Relaxed structures from a DFT study of an adlayer of CN on Si-terminated hexagonal MoSi2(10-11)

They can include metastable forms and reference structures, such as a clean host or a free molecule. Learned potentials proposed many of the starting structures, and made any amorphous part.

A slab (CMo18NSi42), relaxed in rev-vdW-DF2 with the first 27 atoms held:
62
Lattice="10.3614 0 0 -1.1248 10.3002 0 0 0 25" pbc="T T F"
Si 4.466 0.665 6
Si 9.451 2.389 6.018
Si 7.545 4.098 6
Si 2.169 5.822 6.018
Si 0.262 7.532 6
Si 5.248 9.255 6.018
Si 1.502 1.751 6.596
Si 4.58 5.184 6.596
Si 7.659 8.617 6.596
Si 7.383 1.099 7.139
Mo 5.476 2.832 7.148
Si 0.1 4.532 7.139
Mo 8.555 6.265 7.148
Si 3.179 7.965 7.139
Mo 1.273 9.699 7.148
Mo 9.818 0.487 7.717
Mo 2.536 3.92 7.717
Mo 5.614 7.354 7.717
Si 3.408 1.566 8.296
Mo 8.417 3.292 8.287
Si 6.487 4.999 8.296
Mo 1.134 6.726 8.287
Si -0.796 8.433 8.296
Mo 4.213 10.159 8.287
Si 0.491 2.657 8.839
Si 3.57 6.09 8.839
Si 6.649 9.524 8.839
Si 1.387 0.37 9.368
Si 6.376 2.106 9.421
Si 4.474 3.802 9.368
Si 9.428 5.539 9.424
Si 7.535 7.241 9.377
Si 2.162 8.975 9.419
Si 1.454 4.905 10.03
Si 8.767 1.48 10.086
Si 4.563 8.334 10.075
Mo 2.342 2.56 10.484
Mo 5.425 5.968 10.544
Mo 8.504 9.425 10.473
Si 4.268 0.819 10.567
Si 0.081 7.721 10.584
Si 7.34 4.295 10.667
Mo 2.489 7.066 11.13
Mo 6.699 0.184 11.176
Mo 9.784 3.616 11.159
Mo 5.218 3.015 11.612
Mo 8.416 6.544 11.638
Mo 1.058 9.933 11.604
Si 0.309 1.278 11.839
Si 3.264 4.697 11.766
Si 6.438 8.115 11.827
Si 7.648 2.376 12.218
Si 0.437 5.812 12.196
Si 3.441 9.274 12.239
Si 8.752 0.007 12.821
Si 3.2 1.709 12.82
Si 4.427 6.943 12.827
Si 9.41 8.681 12.832
Si 1.465 3.438 12.866
Si 5.433 4.867 13.174
C 7.633 5.808 13.379
N 6.905 5.304 14.201

A slab (CMo18NSi42), relaxed in rev-vdW-DF2 with the first 27 atoms held:
62
Lattice="10.3614 0 0 -1.1248 10.3002 0 0 0 25" pbc="T T F"
Si 4.466 0.665 6
Si 9.451 2.389 6.018
Si 7.545 4.098 6
Si 2.169 5.822 6.018
Si 0.262 7.532 6
Si 5.248 9.255 6.018
Si 1.502 1.751 6.596
Si 4.58 5.184 6.596
Si 7.659 8.617 6.596
Si 7.383 1.099 7.139
Mo 5.476 2.832 7.148
Si 0.1 4.532 7.139
Mo 8.555 6.265 7.148
Si 3.179 7.965 7.139
Mo 1.273 9.699 7.148
Mo 9.818 0.487 7.717
Mo 2.536 3.92 7.717
Mo 5.614 7.354 7.717
Si 3.408 1.566 8.296
Mo 8.417 3.292 8.287
Si 6.487 4.999 8.296
Mo 1.134 6.726 8.287
Si -0.796 8.433 8.296
Mo 4.213 10.159 8.287
Si 0.491 2.657 8.839
Si 3.57 6.09 8.839
Si 6.649 9.524 8.839
Si 1.404 0.364 9.363
Si 6.354 2.101 9.421
Si 4.46 3.799 9.363
Si 9.433 5.561 9.43
Si 7.547 7.241 9.383
Si 2.158 8.964 9.413
Si 8.747 1.473 10.1
Si 1.46 4.908 10.086
Si 4.541 8.349 10.058
Mo 2.303 2.553 10.53
Mo 5.435 5.995 10.474
Mo 8.513 9.425 10.484
Si 4.286 0.826 10.581
Si 7.332 4.259 10.599
Si 0.087 7.675 10.589
Mo 9.74 3.641 11.116
Mo 2.507 7.034 11.148
Mo 6.724 0.177 11.209
Mo 5.251 3.066 11.605
Mo 8.358 6.51 11.636
Mo 1.112 9.873 11.608
Si 0.347 1.115 11.754
Si 3.428 4.725 11.763
Si 6.37 8.042 11.783
Si 3.499 9.228 12.246
Si 7.504 2.32 12.317
Si 0.426 5.813 12.3
Si 3.317 1.692 12.789
Si 6.276 5.176 12.84
Si -0.846 8.59 12.829
Si 1.379 3.509 12.917
Si 4.487 6.823 12.873
Si 7.492 9.903 12.883
C -0.214 2.436 12.979
N 8.927 2.971 13.118

A slab (C4Mo18N4Si42), relaxed in rev-vdW-DF2 with the first 27 atoms held:
68
Lattice="10.3614 0 0 -1.1248 10.3002 0 0 0 25" pbc="T T F"
Si 4.466 0.665 6
Si 9.451 2.389 6.018
Si 7.545 4.098 6
Si 2.169 5.822 6.018
Si 0.262 7.532 6
Si 5.248 9.255 6.018
Si 1.502 1.751 6.596
Si 4.58 5.184 6.596
Si 7.659 8.617 6.596
Si 7.383 1.099 7.139
Mo 5.476 2.832 7.148
Si 0.1 4.532 7.139
Mo 8.555 6.265 7.148
Si 3.179 7.965 7.139
Mo 1.273 9.699 7.148
Mo 9.818 0.487 7.717
Mo 2.536 3.92 7.717
Mo 5.614 7.354 7.717
Si 3.408 1.566 8.296
Mo 8.417 3.292 8.287
Si 6.487 4.999 8.296
Mo 1.134 6.726 8.287
Si -0.796 8.433 8.296
Mo 4.213 10.159 8.287
Si 0.491 2.657 8.839
Si 3.57 6.09 8.839
Si 6.649 9.524 8.839
Si 4.468 3.793 9.333
Si 1.392 0.343 9.361
Si 6.368 2.091 9.387
Si 9.443 5.541 9.394
Si 7.543 7.227 9.368
Si 2.167 8.958 9.394
Si 1.437 4.887 10.022
Si 4.548 8.318 10.021
Si 8.758 1.445 10.052
Mo 5.434 5.95 10.544
Si 4.271 0.835 10.572
Mo 2.337 2.538 10.57
Si 7.359 4.264 10.607
Si 0.086 7.677 10.613
Mo 8.524 9.378 10.563
Mo 6.695 0.177 11.139
Mo 9.777 3.591 11.121
Mo 2.509 7.014 11.105
Si 3.338 4.724 11.629
Mo 8.427 6.448 11.63
Si 0.274 1.091 11.729
Mo 5.278 3.064 11.667
Mo 1.148 9.888 11.662
Si 6.351 8.012 11.79
Si 7.562 2.331 12.197
Si 3.52 9.242 12.194
Si 0.491 5.803 12.26
Si 2.761 1.57 12.938
Si 4.35 6.963 12.891
C -0.239 2.403 12.982
Si 7.146 10.033 12.974
N 8.901 2.95 13.132
Si 1.299 3.557 13.055
Si 5.484 4.982 13.135
Si 8.677 8.351 13.065
C 4.693 2.29 13.437
C 7.682 5.685 13.365
C 0.402 9.182 13.414
N 6.938 5.259 14.218
N 3.987 1.811 14.311
N -0.344 8.723 14.255

A slab (C4Mo18N4Si42), relaxed in rev-vdW-DF2 with the first 27 atoms held:
68
Lattice="10.3614 0 0 -1.1248 10.3002 0 0 0 25" pbc="T T F"
Si 4.466 0.665 6
Si 9.451 2.389 6.018
Si 7.545 4.098 6
Si 2.169 5.822 6.018
Si 0.262 7.532 6
Si 5.248 9.255 6.018
Si 1.502 1.751 6.596
Si 4.58 5.184 6.596
Si 7.659 8.617 6.596
Si 7.383 1.099 7.139
Mo 5.476 2.832 7.148
Si 0.1 4.532 7.139
Mo 8.555 6.265 7.148
Si 3.179 7.965 7.139
Mo 1.273 9.699 7.148
Mo 9.818 0.487 7.717
Mo 2.536 3.92 7.717
Mo 5.614 7.354 7.717
Si 3.408 1.566 8.296
Mo 8.417 3.292 8.287
Si 6.487 4.999 8.296
Mo 1.134 6.726 8.287
Si -0.796 8.433 8.296
Mo 4.213 10.159 8.287
Si 0.491 2.657 8.839
Si 3.57 6.09 8.839
Si 6.649 9.524 8.839
Si 1.411 0.333 9.344
Si 4.482 3.793 9.329
Si 6.365 2.091 9.406
Si 9.432 5.568 9.402
Si 7.536 7.236 9.379
Si 2.176 8.953 9.397
Si 8.739 1.441 10.046
Si 1.44 4.889 10.027
Si 4.552 8.314 10.014
Mo 5.436 5.947 10.54
Mo 8.534 9.403 10.541
Si 4.287 0.84 10.584
Mo 2.338 2.529 10.575
Si 0.095 7.7 10.647
Si 7.369 4.293 10.659
Mo 6.698 0.139 11.142
Mo 9.782 3.59 11.061
Mo 2.522 7.005 11.114
Si 0.348 1.15 11.602
Si 3.352 4.717 11.606
Mo 1.172 9.889 11.65
Mo 5.277 3.068 11.666
Mo 8.41 6.515 11.664
Si 6.316 8.041 11.779
Si 7.61 2.35 12.174
Si 0.471 5.762 12.25
Si 3.531 9.253 12.194
C 9.942 2.246 12.894
Si 4.394 6.959 12.882
Si 2.619 1.606 12.972
Si 8.28 0.041 13.058
Si 1.009 3.487 13.149
Si 5.512 4.973 13.141
Si 8.581 8.516 13.098
C 4.625 2.319 13.424
C 7.715 5.692 13.387
C 0.407 9.198 13.405
N 8.724 1.766 13.463
N 6.987 5.203 14.221
N -0.354 8.768 14.243
N 3.883 1.87 14.282

A slab (C4Mo18N4Si42), relaxed in rev-vdW-DF2 with the first 27 atoms held:
68
Lattice="10.3614 0 0 -1.1248 10.3002 0 0 0 25" pbc="T T F"
Si 4.466 0.665 6
Si 9.451 2.389 6.018
Si 7.545 4.098 6
Si 2.169 5.822 6.018
Si 0.262 7.532 6
Si 5.248 9.255 6.018
Si 1.502 1.751 6.596
Si 4.58 5.184 6.596
Si 7.659 8.617 6.596
Si 7.383 1.099 7.139
Mo 5.476 2.832 7.148
Si 0.1 4.532 7.139
Mo 8.555 6.265 7.148
Si 3.179 7.965 7.139
Mo 1.273 9.699 7.148
Mo 9.818 0.487 7.717
Mo 2.536 3.92 7.717
Mo 5.614 7.354 7.717
Si 3.408 1.566 8.296
Mo 8.417 3.292 8.287
Si 6.487 4.999 8.296
Mo 1.134 6.726 8.287
Si -0.796 8.433 8.296
Mo 4.213 10.159 8.287
Si 0.491 2.657 8.839
Si 3.57 6.09 8.839
Si 6.649 9.524 8.839
Si 1.401 0.341 9.348
Si 4.48 3.798 9.334
Si 6.35 2.095 9.405
Si 9.443 5.552 9.416
Si 7.558 7.23 9.353
Si 2.163 8.996 9.403
Si 4.507 8.335 10.019
Si 8.731 1.446 10.052
Si 1.447 4.902 10.098
Mo 5.39 5.985 10.522
Mo 8.517 9.4 10.536
Si 4.296 0.851 10.642
Mo 2.336 2.53 10.564
Si 7.369 4.272 10.601
Si 0.039 7.673 10.672
Mo 6.695 0.139 11.119
Mo 9.773 3.594 11.115
Mo 2.48 7.086 11.078
Si 0.328 1.145 11.608
Mo 5.333 3.089 11.624
Mo 8.315 6.492 11.632
Si 6.369 8.098 11.63
Mo 1.164 9.914 11.648
Si 3.406 4.601 11.723
Si 7.615 2.341 12.205
Si 3.567 9.239 12.254
Si 0.169 5.664 12.473
C 9.908 2.166 12.939
Si 6.327 5.227 12.851
Si 2.585 1.638 13.005
C 2.87 5.909 12.956
N 1.648 6.463 13.023
Si 4.489 6.931 12.999
Si 7.129 10.289 13.043
Si 8.5 8.415 13.164
C 4.617 2.472 13.418
Si 0.868 3.388 13.401
C 0.362 9.212 13.391
N 8.675 1.688 13.499
N -0.405 8.785 14.22
N 3.88 1.988 14.258

A slab (C4Mo18N4Si42), relaxed in rev-vdW-DF2 with the first 27 atoms held:
68
Lattice="10.3614 0 0 -1.1248 10.3002 0 0 0 25" pbc="T T F"
Si 4.466 0.665 6
Si 9.451 2.389 6.018
Si 7.545 4.098 6
Si 2.169 5.822 6.018
Si 0.262 7.532 6
Si 5.248 9.255 6.018
Si 1.502 1.751 6.596
Si 4.58 5.184 6.596
Si 7.659 8.617 6.596
Si 7.383 1.099 7.139
Mo 5.476 2.832 7.148
Si 0.1 4.532 7.139
Mo 8.555 6.265 7.148
Si 3.179 7.965 7.139
Mo 1.273 9.699 7.148
Mo 9.818 0.487 7.717
Mo 2.536 3.92 7.717
Mo 5.614 7.354 7.717
Si 3.408 1.566 8.296
Mo 8.417 3.292 8.287
Si 6.487 4.999 8.296
Mo 1.134 6.726 8.287
Si -0.796 8.433 8.296
Mo 4.213 10.159 8.287
Si 0.491 2.657 8.839
Si 3.57 6.09 8.839
Si 6.649 9.524 8.839
Si 1.408 0.348 9.347
Si 4.503 3.778 9.329
Si 6.372 2.081 9.405
Si 9.421 5.562 9.393
Si 7.553 7.239 9.352
Si 2.157 8.981 9.404
Si 1.42 4.878 10.025
Si 4.515 8.312 10.03
Si 8.736 1.45 10.085
Mo 2.324 2.539 10.503
Si 4.312 0.815 10.602
Mo 5.409 5.952 10.59
Mo 8.534 9.413 10.551
Si 7.332 4.26 10.662
Si 0.092 7.752 10.69
Mo 9.764 3.599 11.062
Mo 2.482 7.008 11.059
Mo 6.718 0.113 11.168
Si 0.421 1.191 11.641
Mo 5.241 2.997 11.595
Si 3.385 4.591 11.561
Si 6.407 8.103 11.607
Mo 1.217 9.945 11.647
Mo 8.374 6.532 11.688
Si 7.549 2.341 12.239
Si 0.334 5.782 12.19
Si 3.564 9.161 12.28
Si 3.228 1.839 12.891
C 10.003 2.362 12.902
C 2.568 5.633 12.875
Si 8.382 0.072 13.033
Si 1.276 3.275 13.121
Si 5.538 4.88 13.1
Si 8.621 8.514 13.144
Si 4.047 6.839 13.164
N 8.79 1.809 13.446
C 7.672 5.719 13.408
C 0.456 9.273 13.413
N 1.378 5.085 13.468
N 6.943 5.235 14.245
N -0.294 8.808 14.242

A slab (C6Mo18N6Si42), relaxed in rev-vdW-DF2 with the first 27 atoms held:
72
Lattice="10.3614 0 0 -1.1248 10.3002 0 0 0 25" pbc="T T F"
Si 4.466 0.665 6
Si 9.451 2.389 6.018
Si 7.545 4.098 6
Si 2.169 5.822 6.018
Si 0.262 7.532 6
Si 5.248 9.255 6.018
Si 1.502 1.751 6.596
Si 4.58 5.184 6.596
Si 7.659 8.617 6.596
Si 7.383 1.099 7.139
Mo 5.476 2.832 7.148
Si 0.1 4.532 7.139
Mo 8.555 6.265 7.148
Si 3.179 7.965 7.139
Mo 1.273 9.699 7.148
Mo 9.818 0.487 7.717
Mo 2.536 3.92 7.717
Mo 5.614 7.354 7.717
Si 3.408 1.566 8.296
Mo 8.417 3.292 8.287
Si 6.487 4.999 8.296
Mo 1.134 6.726 8.287
Si -0.796 8.433 8.296
Mo 4.213 10.159 8.287
Si 0.491 2.657 8.839
Si 3.57 6.09 8.839
Si 6.649 9.524 8.839
Si 1.415 0.34 9.331
Si 4.483 3.795 9.318
Si 7.556 7.231 9.344
Si 6.356 2.132 9.4
Si 9.433 5.552 9.38
Si 2.177 8.967 9.409
Si 8.697 1.44 10.03
Si 1.448 4.864 10.021
Si 4.524 8.315 10.094
Mo 5.456 5.944 10.517
Mo 2.336 2.51 10.569
Si 7.362 4.278 10.632
Si 0.091 7.723 10.615
Mo 8.515 9.393 10.58
Si 4.276 0.824 10.659
Mo 6.672 0.217 11.05
Mo 9.756 3.584 11.056
Mo 2.483 6.986 11.103
Si 0.343 1.175 11.566
Mo 5.309 3.12 11.623
Si 3.336 4.627 11.633
Mo 8.407 6.506 11.64
Si 6.399 8.007 11.708
Mo 1.158 9.917 11.67
Si 7.596 2.378 12.21
Si 0.326 5.769 12.172
Si 3.297 8.983 12.463
C 9.862 2.274 12.864
Si 5.444 5.254 13.021
C 2.453 5.573 13.012
C 5.903 9.353 12.97
N 4.676 9.886 13.036
Si 2.601 1.554 13.122
Si 1.052 3.288 13.125
Si 7.517 10.246 13.107
Si 8.845 8.354 13.168
C 4.654 2.42 13.407
C 7.653 5.752 13.38
C 0.567 9.076 13.412
N 8.699 1.706 13.486
N 1.204 5.021 13.533
Si 3.66 6.793 13.723
N 6.883 5.328 14.209
N 3.964 1.946 14.287
N -0.054 8.526 14.298

A slab (C6Mo18N6Si42), relaxed in rev-vdW-DF2 with the first 27 atoms held:
72
Lattice="10.3614 0 0 -1.1248 10.3002 0 0 0 25" pbc="T T F"
Si 4.466 0.665 6
Si 9.451 2.389 6.018
Si 7.545 4.098 6
Si 2.169 5.822 6.018
Si 0.262 7.532 6
Si 5.248 9.255 6.018
Si 1.502 1.751 6.596
Si 4.58 5.184 6.596
Si 7.659 8.617 6.596
Si 7.383 1.099 7.139
Mo 5.476 2.832 7.148
Si 0.1 4.532 7.139
Mo 8.555 6.265 7.148
Si 3.179 7.965 7.139
Mo 1.273 9.699 7.148
Mo 9.818 0.487 7.717
Mo 2.536 3.92 7.717
Mo 5.614 7.354 7.717
Si 3.408 1.566 8.296
Mo 8.417 3.292 8.287
Si 6.487 4.999 8.296
Mo 1.134 6.726 8.287
Si -0.796 8.433 8.296
Mo 4.213 10.159 8.287
Si 0.491 2.657 8.839
Si 3.57 6.09 8.839
Si 6.649 9.524 8.839
Si 1.406 0.342 9.344
Si 4.497 3.787 9.312
Si 7.558 7.23 9.34
Si 6.354 2.089 9.406
Si 9.432 5.556 9.386
Si 2.163 8.986 9.397
Si 1.439 4.88 10.024
Si 4.512 8.291 10.032
Si 8.72 1.443 10.053
Mo 5.454 5.93 10.507
Mo 8.524 9.398 10.548
Mo 2.341 2.522 10.578
Si 7.367 4.281 10.64
Si 0.093 7.727 10.644
Si 4.299 0.858 10.65
Mo 9.774 3.583 11.064
Mo 2.479 7.023 11.125
Mo 6.709 0.101 11.172
Si 0.352 1.15 11.602
Mo 5.316 3.094 11.645
Si 3.376 4.625 11.576
Si 6.398 8.074 11.575
Mo 8.385 6.532 11.666
Mo 1.182 9.911 11.662
Si 7.586 2.365 12.21
Si 0.315 5.806 12.2
Si 3.549 9.171 12.23
C 9.91 2.283 12.888
C 2.501 5.581 12.928
Si 5.473 5.28 13.004
Si 8.33 0.025 13.053
Si 2.635 1.542 13.117
Si 1.102 3.308 13.103
Si 8.606 8.494 13.13
C 4.671 2.408 13.432
C 7.653 5.764 13.401
C 0.444 9.166 13.407
N 8.724 1.76 13.467
N 1.287 5.051 13.507
Si 3.739 6.864 13.508
N 6.874 5.342 14.225
N -0.313 8.721 14.239
N 3.985 1.911 14.303
C 3.168 7.523 15.137
N 2.856 8.002 16.154

A slab (C6Mo18N6Si42), relaxed in rev-vdW-DF2 with the first 27 atoms held:
72
Lattice="10.3614 0 0 -1.1248 10.3002 0 0 0 25" pbc="T T F"
Si 4.466 0.665 6
Si 9.451 2.389 6.018
Si 7.545 4.098 6
Si 2.169 5.822 6.018
Si 0.262 7.532 6
Si 5.248 9.255 6.018
Si 1.502 1.751 6.596
Si 4.58 5.184 6.596
Si 7.659 8.617 6.596
Si 7.383 1.099 7.139
Mo 5.476 2.832 7.148
Si 0.1 4.532 7.139
Mo 8.555 6.265 7.148
Si 3.179 7.965 7.139
Mo 1.273 9.699 7.148
Mo 9.818 0.487 7.717
Mo 2.536 3.92 7.717
Mo 5.614 7.354 7.717
Si 3.408 1.566 8.296
Mo 8.417 3.292 8.287
Si 6.487 4.999 8.296
Mo 1.134 6.726 8.287
Si -0.796 8.433 8.296
Mo 4.213 10.159 8.287
Si 0.491 2.657 8.839
Si 3.57 6.09 8.839
Si 6.649 9.524 8.839
Si 1.41 0.348 9.312
Si 4.493 3.79 9.325
Si 6.368 2.125 9.407
Si 9.423 5.557 9.386
Si 7.552 7.229 9.363
Si 2.158 8.96 9.399
Si 1.424 4.891 10.032
Si 8.706 1.447 10.057
Si 4.54 8.294 10.086
Mo 2.318 2.544 10.496
Mo 5.457 5.916 10.54
Si 4.281 0.836 10.588
Si 0.102 7.741 10.648
Mo 8.508 9.403 10.576
Si 7.338 4.246 10.658
Mo 6.673 0.192 11.094
Mo 9.745 3.585 11.058
Mo 2.502 7.021 11.169
Si 0.383 1.213 11.574
Mo 5.24 3.037 11.607
Si 3.345 4.59 11.578
Mo 1.161 9.976 11.608
Mo 8.419 6.504 11.665
Si 6.408 7.992 11.732
Si 0.334 5.754 12.217
Si 7.558 2.371 12.271
Si 3.342 9.135 12.262
Si 3.217 1.839 12.889
C 9.944 2.312 12.885
C 2.466 5.494 12.974
C 5.898 9.335 13.012
Si 5.458 4.994 13.136
Si 8.889 8.408 13.114
N 4.676 9.868 13.101
Si 7.506 10.287 13.088
Si 1.224 3.17 13.16
C 7.638 5.755 13.394
C 0.554 9.285 13.416
N 8.755 1.738 13.49
N 1.251 4.943 13.51
Si 3.783 6.647 13.491
N 6.909 5.31 14.247
N -0.093 8.739 14.288
C 3.468 7.555 15.067
N 3.311 8.176 16.041

A slab (C6Mo18N6Si42), relaxed in rev-vdW-DF2 with the first 27 atoms held:
72
Lattice="10.3614 0 0 -1.1248 10.3002 0 0 0 25" pbc="T T F"
Si 4.466 0.665 6
Si 9.451 2.389 6.018
Si 7.545 4.098 6
Si 2.169 5.822 6.018
Si 0.262 7.532 6
Si 5.248 9.255 6.018
Si 1.502 1.751 6.596
Si 4.58 5.184 6.596
Si 7.659 8.617 6.596
Si 7.383 1.099 7.139
Mo 5.476 2.832 7.148
Si 0.1 4.532 7.139
Mo 8.555 6.265 7.148
Si 3.179 7.965 7.139
Mo 1.273 9.699 7.148
Mo 9.818 0.487 7.717
Mo 2.536 3.92 7.717
Mo 5.614 7.354 7.717
Si 3.408 1.566 8.296
Mo 8.417 3.292 8.287
Si 6.487 4.999 8.296
Mo 1.134 6.726 8.287
Si -0.796 8.433 8.296
Mo 4.213 10.159 8.287
Si 0.491 2.657 8.839
Si 3.57 6.09 8.839
Si 6.649 9.524 8.839
Si 1.398 0.363 9.334
Si 4.48 3.784 9.341
Si 7.561 7.224 9.339
Si 6.359 2.125 9.407
Si 9.439 5.535 9.391
Si 2.162 8.978 9.41
Si 8.702 1.461 10.013
Si 1.454 4.891 10.052
Si 4.538 8.31 10.082
Mo 2.359 2.537 10.527
Mo 5.458 5.929 10.511
Si 7.369 4.266 10.609
Si 0.103 7.716 10.619
Mo 8.497 9.41 10.555
Si 4.284 0.862 10.663
Mo 6.7 0.182 11.1
Mo 9.758 3.568 11.114
Mo 2.513 7.04 11.169
Si 0.238 1.265 11.578
Si 3.354 4.591 11.64
Mo 8.409 6.501 11.623
Mo 5.36 3.089 11.652
Si 6.399 7.958 11.712
Mo 1.078 9.983 11.687
Si 0.316 5.766 12.207
Si 7.732 2.405 12.266
Si 3.341 9.158 12.278
Si 8.904 8.457 12.929
Si 8.585 0.156 13.017
Si 5.525 5.243 13.013
C 2.522 5.528 13.037
C 5.925 9.291 12.967
Si 2.402 1.716 13.089
Si 0.813 3.406 13.144
N 4.718 9.861 13.104
C 4.585 2.423 13.412
C 7.667 5.827 13.4
C 0.466 9.233 13.459
N 1.259 5.083 13.554
Si 3.759 6.744 13.561
N 3.799 1.999 14.229
N 6.908 5.417 14.247
N -0.258 8.731 14.302
C 3.346 7.621 15.128
N 3.107 8.242 16.085

A slab (C8Mo18N8Si42), relaxed in rev-vdW-DF2 with the first 27 atoms held:
76
Lattice="10.3614 0 0 -1.1248 10.3002 0 0 0 25" pbc="T T F"
Si 4.466 0.665 6
Si 9.451 2.389 6.018
Si 7.545 4.098 6
Si 2.169 5.822 6.018
Si 0.262 7.532 6
Si 5.248 9.255 6.018
Si 1.502 1.751 6.596
Si 4.58 5.184 6.596
Si 7.659 8.617 6.596
Si 7.383 1.099 7.139
Mo 5.476 2.832 7.148
Si 0.1 4.532 7.139
Mo 8.555 6.265 7.148
Si 3.179 7.965 7.139
Mo 1.273 9.699 7.148
Mo 9.818 0.487 7.717
Mo 2.536 3.92 7.717
Mo 5.614 7.354 7.717
Si 3.408 1.566 8.296
Mo 8.417 3.292 8.287
Si 6.487 4.999 8.296
Mo 1.134 6.726 8.287
Si -0.796 8.433 8.296
Mo 4.213 10.159 8.287
Si 0.491 2.657 8.839
Si 3.57 6.09 8.839
Si 6.649 9.524 8.839
Si 1.402 0.347 9.316
Si 4.482 3.802 9.323
Si 6.358 2.131 9.398
Si 9.439 5.575 9.386
Si 7.554 7.237 9.354
Si 2.157 8.963 9.41
Si 8.703 1.448 10.046
Si 1.442 4.868 10.039
Si 4.526 8.299 10.091
Mo 2.365 2.51 10.496
Mo 5.466 5.937 10.513
Si 4.276 0.85 10.624
Si 7.364 4.283 10.626
Si 0.097 7.742 10.642
Mo 8.507 9.417 10.578
Mo 9.731 3.61 11.019
Mo 6.664 0.194 11.069
Mo 2.486 7.012 11.191
Si 0.312 1.295 11.597
Mo 5.322 3.119 11.615
Mo 8.411 6.532 11.645
Mo 1.099 9.995 11.637
Si 3.266 4.521 11.674
Si 6.377 7.984 11.727
Si 7.589 2.388 12.223
Si 0.311 5.749 12.204
Si 3.301 9.145 12.261
C 9.838 2.359 12.941
Si 2.479 1.784 13.041
Si 5.454 5.235 13.001
C 5.873 9.325 12.996
C 2.369 5.414 13.06
Si 8.868 8.422 13.112
N 4.653 9.866 13.078
Si 7.466 10.278 13.114
C 4.646 2.388 13.39
C 7.633 5.815 13.39
C 0.526 9.244 13.426
N 8.63 1.714 13.507
N 1.108 4.932 13.545
Si 3.628 6.631 13.573
Si 0.814 3.207 13.929
N 3.908 1.917 14.219
N 6.852 5.395 14.209
N -0.112 8.69 14.299
C 3.3 7.58 15.112
C 0.469 3.118 15.734
N 3.13 8.261 16.043
N 0.244 3 16.87

A slab (C8Mo18N8Si42), relaxed in rev-vdW-DF2 with the first 27 atoms held:
76
Lattice="10.3614 0 0 -1.1248 10.3002 0 0 0 25" pbc="T T F"
Si 4.466 0.665 6
Si 9.451 2.389 6.018
Si 7.545 4.098 6
Si 2.169 5.822 6.018
Si 0.262 7.532 6
Si 5.248 9.255 6.018
Si 1.502 1.751 6.596
Si 4.58 5.184 6.596
Si 7.659 8.617 6.596
Si 7.383 1.099 7.139
Mo 5.476 2.832 7.148
Si 0.1 4.532 7.139
Mo 8.555 6.265 7.148
Si 3.179 7.965 7.139
Mo 1.273 9.699 7.148
Mo 9.818 0.487 7.717
Mo 2.536 3.92 7.717
Mo 5.614 7.354 7.717
Si 3.408 1.566 8.296
Mo 8.417 3.292 8.287
Si 6.487 4.999 8.296
Mo 1.134 6.726 8.287
Si -0.796 8.433 8.296
Mo 4.213 10.159 8.287
Si 0.491 2.657 8.839
Si 3.57 6.09 8.839
Si 6.649 9.524 8.839
Si 1.402 0.347 9.317
Si 4.482 3.801 9.323
Si 6.358 2.13 9.398
Si 9.44 5.575 9.386
Si 7.554 7.237 9.354
Si 2.157 8.963 9.411
Si 8.703 1.448 10.046
Si 1.443 4.867 10.04
Si 4.527 8.299 10.091
Mo 2.365 2.509 10.497
Mo 5.467 5.936 10.512
Si 4.277 0.849 10.625
Si 7.364 4.282 10.626
Si 0.097 7.743 10.642
Mo 8.508 9.417 10.578
Mo 9.731 3.61 11.019
Mo 6.664 0.193 11.069
Mo 2.487 7.01 11.192
Si 0.313 1.295 11.597
Mo 5.323 3.118 11.615
Mo 8.412 6.531 11.644
Mo 1.1 9.994 11.637
Si 3.267 4.52 11.675
Si 6.377 7.983 11.728
Si 7.59 2.387 12.222
Si 0.313 5.749 12.203
Si 3.301 9.143 12.262
C 9.839 2.36 12.941
Si 2.479 1.785 13.041
Si 5.457 5.233 13.001
C 5.873 9.325 12.996
C 2.371 5.415 13.061
Si 8.867 8.421 13.113
N 4.653 9.867 13.078
Si 7.466 10.279 13.115
C 4.648 2.386 13.39
C 7.636 5.812 13.39
C 0.526 9.243 13.427
N 8.63 1.715 13.507
N 1.109 4.933 13.545
Si 3.635 6.629 13.571
Si 0.814 3.208 13.93
N 3.909 1.916 14.218
N 6.856 5.389 14.209
N -0.113 8.69 14.3
C 3.333 7.562 15.125
C 0.469 3.119 15.735
N 3.184 8.224 16.074
N 0.247 3.002 16.871
